Relaxed structures from a DFT study of the Al-terminated θ-CuAl2(110) / 4 atomic planes of bcc Mo(110) / Al-terminated θ-CuAl2(110) junction

They can include metastable forms and reference structures, such as a clean host or a free molecule. Learned potentials proposed many of the starting structures, and made any amorphous part.

The stack (Al100Cu60Mo60), relaxed in r2SCAN under constraints:
220
Lattice="8.3 0 0 -3.8524 12.4117 0 0 0 44" pbc="T T F"
Al 3.52 1.297 6.5
Al -0.57 3.779 6.5
Al 3.639 6.261 6.5
Al -0.451 8.744 6.5
Al 3.758 11.226 6.5
Cu 1.415 0.055 7.265
Cu 7.67 1.297 7.252
Cu 5.625 2.538 7.265
Cu 3.58 3.779 7.252
Cu 1.535 5.02 7.265
Cu -0.511 6.261 7.252
Cu 5.744 7.502 7.265
Cu 3.699 8.744 7.252
Cu 1.654 9.985 7.265
Cu -0.392 11.226 7.252
Al 5.565 0.055 8.017
Al 1.475 2.538 8.017
Al 5.685 5.02 8.017
Al 1.594 7.502 8.017
Al -2.496 9.985 8.017
Al 2.851 0.114 9.369
Al 4.189 2.479 9.369
Al 7.061 2.596 9.369
Al 0.099 4.962 9.369
Al 2.97 5.079 9.369
Al 4.308 7.444 9.369
Al -1.12 7.561 9.369
Al 0.218 9.926 9.369
Al 3.089 10.043 9.369
Al 4.427 12.409 9.369
Al 5.565 0.055 10.721
Al 1.475 2.538 10.721
Al 5.685 5.02 10.721
Al 1.594 7.502 10.721
Al -2.496 9.985 10.721
Cu 1.416 0.058 11.465
Cu 7.672 1.298 11.48
Cu 5.625 2.537 11.458
Cu 3.578 3.777 11.479
Cu 1.537 5.017 11.467
Cu -0.504 6.268 11.474
Cu 5.751 7.503 11.461
Cu 3.695 8.741 11.464
Cu 1.641 9.988 11.465
Cu -0.399 11.222 11.481
Al 3.522 1.295 12.167
Al -0.572 3.781 12.173
Al 3.635 6.26 12.223
Al 3.761 11.225 12.183
Al -0.45 8.745 12.321
Al 6.306 6.202 13.531
Al 2.224 8.687 13.515
Al 5.184 8.816 13.505
Al 0.788 1.302 13.591
Al 6.286 1.302 13.587
Al 2.136 3.762 13.585
Al 4.94 3.768 13.593
Al 0.874 6.27 13.579
Al -1.751 11.229 13.605
Al 1.074 11.266 13.563
Al 3.537 1.31 14.808
Al -0.616 3.747 14.816
Al 3.813 11.285 14.842
Al 3.581 6.208 14.922
Al -0.449 8.768 15.118
Cu 3.708 8.739 15.431
Cu -0.606 6.26 15.593
Cu -0.284 11.241 15.697
Cu 7.707 1.302 15.78
Cu 5.598 2.541 15.831
Cu 3.496 3.777 15.76
Cu 5.676 7.507 15.774
Cu 1.765 9.989 15.822
Cu 1.499 0.05 15.86
Cu 1.411 5.025 15.865
Al 5.595 0.098 15.964
Al 1.463 2.527 15.975
Al 5.668 4.976 15.976
Al -2.557 10.016 16.05
Al 1.625 7.492 16.071
Mo 3.635 1.297 17.682
Mo -0.862 3.775 17.773
Mo 4.392 11.261 18.006
Mo 2.774 6.229 18.091
Mo 0.014 6.256 18.139
Mo 3.578 8.746 18.065
Mo 0.879 1.291 18.206
Mo 6.422 1.331 18.176
Mo 1.894 3.772 18.211
Mo 4.647 3.758 18.167
Mo 5.512 6.274 18.203
Mo -1.901 8.703 18.179
Mo 0.776 8.791 18.162
Mo -1.145 11.244 18.166
Mo 1.631 11.245 18.215
Mo 7.39 0.043 20.348
Mo 1.867 0.056 20.309
Mo -0.028 2.548 20.34
Mo 2.781 2.532 20.339
Mo 5.526 2.542 20.306
Mo 0.871 5.028 20.314
Mo 6.437 5.02 20.342
Mo 4.528 7.513 20.347
Mo -2.904 9.983 20.348
Mo 2.651 9.981 20.335
Mo 4.604 0.066 20.357
Mo 3.651 5.031 20.361
Mo -1 7.504 20.374
Mo 1.776 7.512 20.351
Mo -0.119 9.987 20.383
Mo 0.931 1.299 22.547
Mo 3.715 1.302 22.582
Mo 6.459 1.304 22.597
Mo -0.963 3.775 22.578
Mo 1.813 3.782 22.556
Mo 4.583 3.773 22.581
Mo -0.058 6.258 22.615
Mo 2.675 6.265 22.588
Mo 5.461 6.255 22.566
Mo 0.838 8.737 22.591
Mo 3.585 8.743 22.624
Mo -1.97 8.754 22.59
Mo -1.056 11.23 22.621
Mo 1.72 11.242 22.584
Mo 4.507 11.219 22.573
Mo 7.481 0.039 24.713
Mo 2.714 2.581 24.748
Mo 3.606 5.008 24.727
Mo -1.085 7.515 24.718
Mo -0.072 9.997 24.726
Mo 1.956 0.041 24.763
Mo 0.036 2.495 24.769
Mo 0.801 5.029 24.795
Mo 6.34 5.057 24.83
Mo 4.462 7.526 24.763
Mo 2.685 9.954 24.752
Mo 4.72 0.025 24.936
Mo 5.537 2.539 24.861
Mo 1.672 7.512 25.141
Mo -2.83 9.989 25.252
Al 3.344 1.267 26.884
Al -0.831 3.791 26.856
Al 3.415 6.308 26.949
Al -0.672 8.761 26.956
Al 3.495 11.188 26.965
Cu 7.322 1.296 27.102
Cu -0.62 6.26 27.066
Cu 3.496 8.744 27.097
Cu 1.388 9.983 27.148
Cu -0.706 11.235 27.071
Cu 1.074 0.045 27.225
Cu 3.405 3.778 27.159
Cu 5.596 7.508 27.173
Cu 1.389 5.023 27.35
Cu 5.377 2.546 27.493
Al 1.235 2.513 27.822
Al 5.505 5.076 27.996
Al 5.278 0.001 28.091
Al 1.407 7.54 28.113
Al -2.744 9.977 28.123
Al 2.539 0.057 29.324
Al -1.345 7.526 29.346
Al 4.151 7.518 29.336
Al 0.004 9.985 29.339
Al 2.806 9.984 29.342
Al 8.017 0.022 29.364
Al 3.905 2.47 29.424
Al 6.861 2.596 29.412
Al -0.091 5.014 29.355
Al 2.784 5.085 29.402
Al 1.239 2.541 30.614
Al 5.327 0.061 30.749
Al 5.454 5.027 30.701
Al 1.36 7.505 30.757
Al -2.733 9.991 30.763
Cu 1.188 0.064 31.449
Cu 1.417 9.988 31.45
Cu 7.448 1.298 31.465
Cu 5.395 2.546 31.466
Cu 3.339 3.783 31.469
Cu 1.293 5.018 31.457
Cu -0.749 6.269 31.463
Cu 5.51 7.509 31.451
Cu 3.464 8.749 31.471
Cu -0.627 11.228 31.465
Al 3.286 1.301 32.209
Al -0.804 3.784 32.209
Al 3.405 6.266 32.209
Al -0.685 8.748 32.209
Al 3.524 11.231 32.209
Al 6 1.243 33.561
Al 0.572 1.36 33.561
Al 1.91 3.725 33.561
Al 4.781 3.842 33.561
Al 6.119 6.208 33.561
Al 0.691 6.324 33.561
Al 2.029 8.69 33.561
Al 4.9 8.807 33.561
Al -2.061 11.172 33.561
Al 0.81 11.289 33.561
Al 3.286 1.301 34.914
Al -0.804 3.784 34.914
Al 3.405 6.266 34.914
Al -0.685 8.748 34.914
Al 3.524 11.231 34.914
Cu 1.181 0.06 35.678
Cu 7.436 1.301 35.666
Cu 5.391 2.542 35.678
Cu 3.346 3.784 35.666
Cu 1.3 5.025 35.678
Cu -0.745 6.266 35.666
Cu 5.51 7.507 35.678
Cu 3.465 8.748 35.666
Cu 1.419 9.989 35.678
Cu -0.626 11.231 35.666
Al 5.331 0.06 36.43
Al 1.241 2.542 36.43
Al 5.45 5.025 36.43
Al 1.36 7.507 36.43
Al -2.731 9.989 36.43

The stack (Al100Cu60Mo60), relaxed in r2SCAN under constraints:
220
Lattice="8.3 0 0 -3.8524 12.4117 0 0 0 44" pbc="T T F"
Al 3.52 1.297 6.5
Al -0.57 3.779 6.5
Al 3.639 6.261 6.5
Al -0.451 8.744 6.5
Al 3.758 11.226 6.5
Cu 1.415 0.055 7.265
Cu 7.67 1.297 7.252
Cu 5.625 2.538 7.265
Cu 3.58 3.779 7.252
Cu 1.535 5.02 7.265
Cu -0.511 6.261 7.252
Cu 5.744 7.502 7.265
Cu 3.699 8.744 7.252
Cu 1.654 9.985 7.265
Cu -0.392 11.226 7.252
Al 5.565 0.055 8.017
Al 1.475 2.538 8.017
Al 5.685 5.02 8.017
Al 1.594 7.502 8.017
Al -2.496 9.985 8.017
Al 2.851 0.114 9.369
Al 4.189 2.479 9.369
Al 7.061 2.596 9.369
Al 0.099 4.962 9.369
Al 2.97 5.079 9.369
Al 4.308 7.444 9.369
Al -1.12 7.561 9.369
Al 0.218 9.926 9.369
Al 3.089 10.043 9.369
Al 4.427 12.409 9.369
Al 5.565 0.055 10.721
Al 1.475 2.538 10.721
Al 5.685 5.02 10.721
Al 1.594 7.502 10.721
Al -2.496 9.985 10.721
Cu 1.415 0.055 11.457
Cu 7.667 1.294 11.478
Cu 5.625 2.535 11.465
Cu 3.586 3.787 11.477
Cu 1.546 5.022 11.462
Cu -0.512 6.262 11.462
Cu 5.731 7.503 11.463
Cu 3.692 8.738 11.48
Cu 1.653 9.987 11.467
Cu -0.389 11.228 11.48
Al 3.519 1.299 12.169
Al -0.575 3.78 12.194
Al -0.447 8.743 12.196
Al 3.76 11.223 12.171
Al 3.638 6.262 12.336
Al 2.103 3.73 13.544
Al 6.307 6.194 13.506
Al 0.971 6.332 13.506
Al 0.738 1.287 13.587
Al 6.236 1.285 13.584
Al 4.945 3.78 13.593
Al 2.335 8.746 13.6
Al 5.173 8.792 13.552
Al -1.765 11.236 13.588
Al 1.039 11.238 13.587
Al 3.485 1.276 14.811
Al 3.787 11.248 14.814
Al -0.632 3.724 14.868
Al -0.397 8.806 14.87
Al 3.636 6.267 15.156
Cu -0.512 6.261 15.422
Cu 3.47 3.767 15.647
Cu 3.806 8.759 15.664
Cu 1.411 0.058 15.831
Cu 7.604 1.296 15.762
Cu 1.441 5.022 15.784
Cu 5.84 7.505 15.793
Cu -0.333 11.236 15.767
Cu 5.517 2.545 15.861
Cu 1.755 9.982 15.866
Al 5.563 0.058 15.974
Al 1.444 2.494 15.96
Al -2.469 10.035 15.967
Al 5.734 5 16.057
Al 1.536 7.53 16.06
Mo 3.31 1.299 17.73
Mo 3.954 11.227 17.733
Mo 6.982 3.748 18.043
Mo -0.521 6.267 18.061
Mo 0.293 8.778 18.062
Mo 0.517 1.273 18.162
Mo 6.072 1.3 18.205
Mo 1.424 3.781 18.198
Mo 4.22 3.772 18.152
Mo 2.299 6.217 18.156
Mo 4.967 6.31 18.159
Mo -2.462 8.75 18.208
Mo 3.044 8.76 18.167
Mo 1.195 11.229 18.205
Mo -1.548 11.253 18.173
Mo 6.963 0.042 20.344
Mo 1.416 0.059 20.294
Mo 4.177 0.069 20.338
Mo 2.331 2.527 20.325
Mo 5.079 2.549 20.306
Mo 0.427 5.037 20.347
Mo 5.974 5.028 20.323
Mo -1.472 7.497 20.344
Mo 1.282 7.505 20.331
Mo 2.197 9.983 20.315
Mo 4.944 9.999 20.336
Mo -0.45 2.554 20.355
Mo 3.183 5.023 20.373
Mo 4.069 7.51 20.394
Mo -0.58 9.975 20.374
Mo 3.249 1.297 22.53
Mo 4.134 3.783 22.549
Mo 4.046 11.243 22.548
Mo 0.491 1.31 22.578
Mo 6.035 1.302 22.592
Mo 1.343 3.78 22.601
Mo 6.891 3.77 22.579
Mo -0.532 6.253 22.57
Mo 2.238 6.259 22.618
Mo 4.987 6.281 22.597
Mo -2.397 8.748 22.629
Mo 3.142 8.738 22.585
Mo 0.356 8.765 22.579
Mo -1.477 11.221 22.589
Mo 1.268 11.236 22.607
Mo 1.472 0.061 24.717
Mo 5.886 5.029 24.724
Mo 1.25 7.504 24.72
Mo 2.275 9.986 24.717
Mo 4.271 0.047 24.759
Mo 2.349 2.496 24.762
Mo 5.017 2.589 24.77
Mo 3.096 5.036 24.768
Mo -1.495 7.535 24.76
Mo 5.018 9.967 24.751
Mo 7.022 0.028 24.85
Mo -0.467 2.541 24.863
Mo 0.333 5.059 24.892
Mo 4.012 7.506 25.206
Mo -0.485 9.991 25.175
Al 5.806 1.277 26.86
Al 1.608 3.807 26.869
Al 1.781 8.744 26.949
Al 5.905 6.311 26.964
Al -2.334 11.182 26.953
Cu 1.516 1.3 27.138
Cu 5.914 3.784 27.132
Cu 1.825 6.26 27.063
Cu -2.37 8.748 27.092
Cu 1.735 11.234 27.056
Cu -0.263 7.508 27.158
Cu 3.822 9.981 27.159
Cu 3.545 0.046 27.275
Cu 3.879 5.038 27.261
Cu -0.439 2.538 27.501
Al 3.711 2.545 27.769
Al 7.743 -0.001 28.042
Al -0.322 5.081 28.066
Al 3.859 7.527 28.114
Al -0.296 9.966 28.107
Al 5.018 0.06 29.328
Al 2.407 5.025 29.326
Al -1.692 7.517 29.337
Al 1.11 7.518 29.338
Al -3.042 9.98 29.334
Al 2.454 9.977 29.337
Al 2.174 0.01 29.377
Al 6.379 2.474 29.416
Al 1.043 2.612 29.419
Al 5.244 5.071 29.374
Al 3.711 2.541 30.587
Al 7.796 0.059 30.722
Al -0.376 5.022 30.735
Al 3.83 7.503 30.755
Al -0.263 9.991 30.75
Cu 3.657 0.066 31.445
Cu 3.762 5.017 31.445
Cu -0.318 7.509 31.444
Cu 3.886 9.987 31.444
Cu 1.617 1.301 31.461
Cu -0.441 2.54 31.461
Cu 5.802 3.782 31.461
Cu 1.724 6.268 31.459
Cu -2.366 8.748 31.466
Cu 1.844 11.228 31.457
Al 5.755 1.301 32.202
Al 1.665 3.783 32.202
Al 5.874 6.265 32.202
Al 1.784 8.748 32.202
Al -2.307 11.23 32.202
Al 0.17 1.242 33.555
Al 3.041 1.359 33.555
Al 4.379 3.725 33.555
Al -1.05 3.841 33.555
Al 0.289 6.207 33.555
Al 3.16 6.324 33.555
Al 4.498 8.689 33.555
Al -0.931 8.806 33.555
Al 0.408 11.172 33.555
Al 3.279 11.288 33.555
Al 5.755 1.301 34.907
Al 1.665 3.783 34.907
Al 5.874 6.265 34.907
Al 1.784 8.748 34.907
Al -2.307 11.23 34.907
Cu 3.651 0.059 35.671
Cu 1.605 1.301 35.659
Cu -0.44 2.542 35.671
Cu 5.815 3.783 35.659
Cu 3.77 5.024 35.671
Cu 1.724 6.265 35.659
Cu -0.321 7.506 35.671
Cu -2.366 8.748 35.659
Cu 3.889 9.989 35.671
Cu 1.843 11.23 35.659
Al 7.8 0.059 36.423
Al 3.71 2.542 36.423
Al -0.38 5.024 36.423
Al 3.829 7.506 36.423
Al -0.261 9.989 36.423

The stack (Al100Cu60Mo60), relaxed in r2SCAN under constraints:
220
Lattice="8.3 0 0 -3.8524 12.4117 0 0 0 44" pbc="T T F"
Al 3.52 1.297 6.5
Al -0.57 3.779 6.5
Al 3.639 6.261 6.5
Al -0.451 8.744 6.5
Al 3.758 11.226 6.5
Cu 1.415 0.055 7.265
Cu 7.67 1.297 7.252
Cu 5.625 2.538 7.265
Cu 3.58 3.779 7.252
Cu 1.535 5.02 7.265
Cu -0.511 6.261 7.252
Cu 5.744 7.502 7.265
Cu 3.699 8.744 7.252
Cu 1.654 9.985 7.265
Cu -0.392 11.226 7.252
Al 5.565 0.055 8.017
Al 1.475 2.538 8.017
Al 5.685 5.02 8.017
Al 1.594 7.502 8.017
Al -2.496 9.985 8.017
Al 2.851 0.114 9.369
Al 4.189 2.479 9.369
Al 7.061 2.596 9.369
Al 0.099 4.962 9.369
Al 2.97 5.079 9.369
Al 4.308 7.444 9.369
Al -1.12 7.561 9.369
Al 0.218 9.926 9.369
Al 3.089 10.043 9.369
Al 4.427 12.409 9.369
Al 5.565 0.055 10.721
Al 1.475 2.538 10.721
Al 5.685 5.02 10.721
Al 1.594 7.502 10.721
Al -2.496 9.985 10.721
Cu 1.412 0.058 11.466
Cu 7.672 1.298 11.479
Cu 5.625 2.539 11.458
Cu 3.577 3.778 11.48
Cu 1.534 5.019 11.465
Cu -0.504 6.266 11.481
Cu 5.756 7.501 11.464
Cu 3.701 8.746 11.464
Cu 1.645 9.984 11.461
Cu -0.399 11.219 11.475
Al 3.521 1.294 12.173
Al -0.572 3.781 12.168
Al 3.635 6.263 12.185
Al 3.763 11.225 12.22
Al -0.453 8.744 12.323
Al 2.215 8.672 13.505
Al 5.172 8.804 13.514
Al 1.089 11.283 13.533
Al 0.811 1.315 13.584
Al 6.307 1.308 13.591
Al 2.158 3.773 13.588
Al 4.96 3.774 13.587
Al 6.321 6.222 13.56
Al 0.847 6.259 13.603
Al -1.774 11.22 13.582
Al 3.559 1.329 14.815
Al -0.593 3.768 14.81
Al 3.581 6.205 14.848
Al 3.811 11.282 14.915
Al -0.457 8.727 15.124
Cu 3.688 8.749 15.434
Cu -0.298 11.231 15.603
Cu -0.621 6.249 15.691
Cu 7.747 1.302 15.753
Cu 5.644 2.537 15.832
Cu 3.536 3.775 15.774
Cu 5.635 7.502 15.812
Cu 1.722 9.981 15.773
Cu 1.532 0.051 15.865
Cu 1.444 5.025 15.856
Al 5.578 0.105 15.972
Al 1.482 2.548 15.972
Al 5.652 4.979 15.964
Al 1.649 7.472 16.049
Al -2.534 10.001 16.071
Mo -0.707 3.779 17.704
Mo 3.794 1.3 17.776
Mo 2.988 6.225 18.007
Mo 3.794 8.743 18.073
Mo -0.93 11.229 18.146
Mo 4.606 11.254 18.096
Mo 1.037 1.301 18.204
Mo 6.595 1.314 18.165
Mo 4.805 3.749 18.172
Mo 2.048 3.788 18.201
Mo 0.22 6.248 18.168
Mo 5.739 6.252 18.21
Mo -1.694 8.697 18.157
Mo 0.986 8.783 18.178
Mo 1.867 11.215 18.196
Mo 2.058 0.047 20.309
Mo 4.809 0.06 20.332
Mo 0.162 2.545 20.343
Mo 2.955 2.518 20.329
Mo 5.714 2.537 20.295
Mo 1.077 5.025 20.32
Mo 3.837 5.031 20.349
Mo 6.632 5.004 20.335
Mo 1.985 7.503 20.332
Mo -2.693 9.979 20.333
Mo 7.579 0.039 20.371
Mo -0.802 7.498 20.38
Mo 4.736 7.51 20.354
Mo 0.084 9.983 20.391
Mo 2.847 9.972 20.353
Mo 3.891 1.295 22.532
Mo 4.774 3.779 22.546
Mo 1.126 1.305 22.582
Mo 6.669 1.297 22.596
Mo -0.766 3.766 22.565
Mo 1.992 3.771 22.591
Mo 0.133 6.246 22.57
Mo 2.896 6.25 22.6
Mo 5.639 6.269 22.592
Mo -1.744 8.736 22.629
Mo 3.808 8.729 22.584
Mo 1.012 8.756 22.596
Mo -0.834 11.214 22.59
Mo 1.916 11.227 22.622
Mo 4.694 11.24 22.567
Mo 2.132 0.047 24.727
Mo 6.548 5.015 24.718
Mo 1.907 7.498 24.719
Mo 2.92 9.983 24.726
Mo 4.912 0.045 24.768
Mo 2.992 2.493 24.755
Mo 5.669 2.579 24.762
Mo 3.756 5.026 24.765
Mo -0.85 7.524 24.757
Mo -2.636 9.956 24.759
Mo 7.676 0.023 24.871
Mo 0.19 2.534 24.857
Mo 0.99 5.054 24.873
Mo 4.658 7.499 25.185
Mo 0.165 9.98 25.204
Al 6.421 1.266 26.865
Al 2.228 3.796 26.862
Al -1.785 6.3 26.957
Al 2.398 8.739 26.953
Al -1.721 11.171 26.965
Cu 2.125 1.292 27.132
Cu 6.519 3.771 27.137
Cu 2.447 6.251 27.064
Cu -1.749 8.736 27.095
Cu 2.355 11.226 27.062
Cu 0.358 7.498 27.158
Cu 4.444 9.972 27.163
Cu 4.156 0.033 27.271
Cu 4.489 5.022 27.276
Cu 0.172 2.53 27.499
Al 4.322 2.527 27.781
Al 0.292 5.071 28.049
Al 4.477 7.517 28.111
Al 0.322 9.956 28.115
Al -3.797 12.403 28.056
Al 5.63 0.049 29.329
Al 3.017 5.012 29.331
Al -1.076 7.504 29.336
Al 1.728 7.508 29.339
Al -2.424 9.968 29.339
Al 3.073 9.967 29.339
Al 2.79 0 29.379
Al 6.993 2.461 29.419
Al 1.655 2.597 29.417
Al 5.861 5.062 29.379
Al 4.326 2.529 30.594
Al 0.113 0.049 30.729
Al 0.24 5.012 30.726
Al 4.447 7.491 30.755
Al 0.353 9.979 30.756
Cu 4.273 0.054 31.448
Cu 4.378 5.006 31.447
Cu 0.297 7.497 31.446
Cu 4.502 9.976 31.446
Cu 2.233 1.29 31.464
Cu 0.176 2.531 31.462
Cu 6.419 3.771 31.463
Cu 2.339 6.256 31.46
Cu -1.751 8.736 31.469
Cu 2.46 11.217 31.46
Al 6.371 1.289 32.205
Al 2.281 3.772 32.205
Al -1.81 6.254 32.205
Al 2.4 8.736 32.205
Al -1.691 11.219 32.205
Al 0.785 1.231 33.557
Al 3.657 1.348 33.557
Al 4.995 3.713 33.557
Al -0.434 3.83 33.557
Al 0.904 6.196 33.557
Al 3.776 6.312 33.557
Al 5.114 8.678 33.557
Al -0.315 8.795 33.557
Al 1.023 11.16 33.557
Al 3.895 11.277 33.557
Al 6.371 1.289 34.909
Al 2.281 3.772 34.909
Al -1.81 6.254 34.909
Al 2.4 8.736 34.909
Al -1.691 11.219 34.909
Cu 4.266 0.048 35.674
Cu 2.221 1.289 35.661
Cu 0.176 2.53 35.674
Cu 6.431 3.772 35.661
Cu 4.385 5.013 35.674
Cu 2.34 6.254 35.661
Cu 0.295 7.495 35.674
Cu -1.75 8.736 35.661
Cu 4.504 9.978 35.674
Cu 2.459 11.219 35.661
Al 0.116 0.048 36.426
Al 4.326 2.53 36.426
Al 0.235 5.013 36.426
Al 4.445 7.495 36.426
Al 0.354 9.978 36.426

One of the parted halves (Al50Cu30Mo60), relaxed in r2SCAN with the first 35 atoms held:
140
Lattice="8.3 0 0 -3.8524 12.4117 0 0 0 44" pbc="T T F"
Al 3.52 1.297 6.5
Al -0.57 3.779 6.5
Al 3.639 6.261 6.5
Al -0.451 8.744 6.5
Al 3.758 11.226 6.5
Cu 1.415 0.055 7.265
Cu 7.67 1.297 7.252
Cu 5.625 2.538 7.265
Cu 3.58 3.779 7.252
Cu 1.535 5.02 7.265
Cu -0.511 6.261 7.252
Cu 5.744 7.502 7.265
Cu 3.699 8.744 7.252
Cu 1.654 9.985 7.265
Cu -0.392 11.226 7.252
Al 5.565 0.055 8.017
Al 1.475 2.538 8.017
Al 5.685 5.02 8.017
Al 1.594 7.502 8.017
Al -2.496 9.985 8.017
Al 2.851 0.114 9.369
Al 4.189 2.479 9.369
Al 7.061 2.596 9.369
Al 0.099 4.962 9.369
Al 2.97 5.079 9.369
Al 4.308 7.444 9.369
Al -1.12 7.561 9.369
Al 0.218 9.926 9.369
Al 3.089 10.043 9.369
Al 4.427 12.409 9.369
Al 5.565 0.055 10.721
Al 1.475 2.538 10.721
Al 5.685 5.02 10.721
Al 1.594 7.502 10.721
Al -2.496 9.985 10.721
Cu 1.415 0.058 11.466
Cu 7.673 1.299 11.479
Cu 5.625 2.538 11.458
Cu 3.577 3.776 11.479
Cu 1.535 5.017 11.466
Cu -0.504 6.267 11.48
Cu 5.757 7.502 11.462
Cu 3.699 8.744 11.464
Cu 1.642 9.984 11.462
Cu -0.398 11.22 11.479
Al 3.522 1.295 12.173
Al -0.572 3.78 12.173
Al 3.636 6.261 12.193
Al 3.762 11.226 12.196
Al -0.451 8.743 12.333
Al 6.314 6.213 13.548
Al 2.218 8.675 13.504
Al 5.18 8.811 13.505
Al 1.086 11.274 13.545
Al 0.804 1.31 13.585
Al 6.303 1.306 13.588
Al 2.149 3.766 13.586
Al 4.95 3.769 13.587
Al 0.852 6.259 13.597
Al -1.755 11.226 13.595
Al 3.554 1.319 14.813
Al -0.6 3.756 14.813
Al 3.581 6.201 14.862
Al 3.819 11.285 14.868
Al -0.45 8.741 15.142
Cu 3.699 8.744 15.422
Cu -0.621 6.251 15.658
Cu -0.28 11.234 15.651
Cu 7.737 1.298 15.767
Cu 5.628 2.537 15.827
Cu 3.518 3.776 15.768
Cu 5.645 7.5 15.788
Cu 1.752 9.985 15.784
Cu 1.527 0.051 15.86
Cu 1.428 5.024 15.859
Al 5.597 0.103 15.962
Al 1.477 2.538 15.975
Al 5.655 4.972 15.961
Al 1.648 7.477 16.051
Al -2.545 10.008 16.053
Mo 3.727 1.299 17.725
Mo -0.761 3.774 17.718
Mo 2.91 6.222 18.032
Mo 4.509 11.264 18.039
Mo -1.777 8.697 18.15
Mo 3.71 8.742 18.057
Mo 0.974 1.293 18.206
Mo 6.52 1.326 18.167
Mo 4.746 3.747 18.168
Mo 1.993 3.782 18.205
Mo 0.149 6.246 18.154
Mo 5.66 6.256 18.198
Mo 0.894 8.788 18.151
Mo -1.031 11.238 18.153
Mo 1.761 11.227 18.197
Mo 1.966 0.049 20.309
Mo 4.711 0.065 20.332
Mo 0.087 2.548 20.338
Mo 2.882 2.525 20.338
Mo 5.634 2.536 20.3
Mo 1.004 5.024 20.308
Mo 6.559 5.008 20.332
Mo 1.905 7.506 20.325
Mo 4.656 7.509 20.333
Mo -2.787 9.979 20.326
Mo 2.761 9.975 20.334
Mo 7.493 0.041 20.353
Mo 3.776 5.032 20.351
Mo -0.876 7.5 20.371
Mo -0.006 9.985 20.371
Mo 1.033 1.297 22.587
Mo 3.801 1.296 22.57
Mo 6.567 1.294 22.586
Mo -0.832 3.777 22.569
Mo 1.936 3.776 22.586
Mo 4.703 3.779 22.586
Mo 0.067 6.261 22.588
Mo 2.828 6.257 22.582
Mo 5.593 6.26 22.597
Mo -1.828 8.739 22.599
Mo 0.946 8.746 22.6
Mo 3.709 8.742 22.588
Mo -0.95 11.224 22.589
Mo 1.824 11.225 22.598
Mo 4.59 11.228 22.583
Mo 1.975 0.048 24.748
Mo 4.741 0.054 24.736
Mo 7.506 0.059 24.738
Mo 0.108 2.535 24.731
Mo 2.861 2.538 24.731
Mo 5.635 2.536 24.738
Mo 0.994 5.025 24.747
Mo 3.763 5.014 24.737
Mo 6.528 5.018 24.735
Mo 1.884 7.503 24.741
Mo -2.766 9.982 24.742
Mo -0.885 7.497 24.752
Mo 4.648 7.506 24.758
Mo 0.003 9.988 24.752
Mo 2.77 9.979 24.758

One of the parted halves (Al50Cu30), relaxed in r2SCAN with the first 35 atoms held:
80
Lattice="8.3 0 0 -3.8524 12.4117 0 0 0 44" pbc="T T F"
Al 3.286 1.301 32.209
Al -0.804 3.784 32.209
Al 3.405 6.266 32.209
Al -0.685 8.748 32.209
Al 3.524 11.231 32.209
Al 6 1.243 33.561
Al 0.572 1.36 33.561
Al 1.91 3.725 33.561
Al 4.781 3.842 33.561
Al 6.119 6.208 33.561
Al 0.691 6.324 33.561
Al 2.029 8.69 33.561
Al 4.9 8.807 33.561
Al -2.061 11.172 33.561
Al 0.81 11.289 33.561
Al 3.286 1.301 34.914
Al -0.804 3.784 34.914
Al 3.405 6.266 34.914
Al -0.685 8.748 34.914
Al 3.524 11.231 34.914
Cu 1.181 0.06 35.678
Cu 7.436 1.301 35.666
Cu 5.391 2.542 35.678
Cu 3.346 3.784 35.666
Cu 1.3 5.025 35.678
Cu -0.745 6.266 35.666
Cu 5.51 7.507 35.678
Cu 3.465 8.748 35.666
Cu 1.419 9.989 35.678
Cu -0.626 11.231 35.666
Al 5.331 0.06 36.43
Al 1.241 2.542 36.43
Al 5.45 5.025 36.43
Al 1.36 7.507 36.43
Al -2.731 9.989 36.43
Al 3.286 1.302 26.825
Al -0.803 3.784 26.824
Al 3.406 6.266 26.825
Al -0.685 8.749 26.824
Al 3.525 11.231 26.824
Cu 1.182 0.061 27.307
Cu 7.436 1.302 27.29
Cu 5.391 2.543 27.307
Cu 3.346 3.784 27.291
Cu 1.301 5.025 27.308
Cu -0.744 6.266 27.29
Cu 5.511 7.507 27.306
Cu 3.466 8.749 27.289
Cu 1.42 9.99 27.307
Cu -0.625 11.232 27.29
Al 5.332 0.061 27.963
Al 1.241 2.543 27.963
Al 5.452 5.024 27.963
Al 1.361 7.508 27.962
Al -2.73 9.99 27.963
Al 8.054 0.017 29.391
Al 2.608 0.102 29.391
Al 3.964 2.5 29.391
Al 6.818 2.585 29.391
Al -0.126 4.983 29.391
Al 2.729 5.069 29.391
Al 4.084 7.465 29.39
Al -1.362 7.551 29.391
Al -0.007 9.947 29.39
Al 2.847 10.033 29.39
Al 5.33 0.061 30.7
Al 1.24 2.543 30.699
Al 5.451 5.024 30.701
Al 1.36 7.507 30.7
Al -2.73 9.99 30.7
Cu 1.181 0.06 31.47
Cu 7.436 1.302 31.48
Cu 5.391 2.542 31.471
Cu 3.345 3.783 31.48
Cu 1.3 5.025 31.47
Cu -0.745 6.267 31.48
Cu 5.51 7.507 31.47
Cu 3.464 8.748 31.48
Cu 1.419 9.99 31.47
Cu -0.626 11.23 31.48
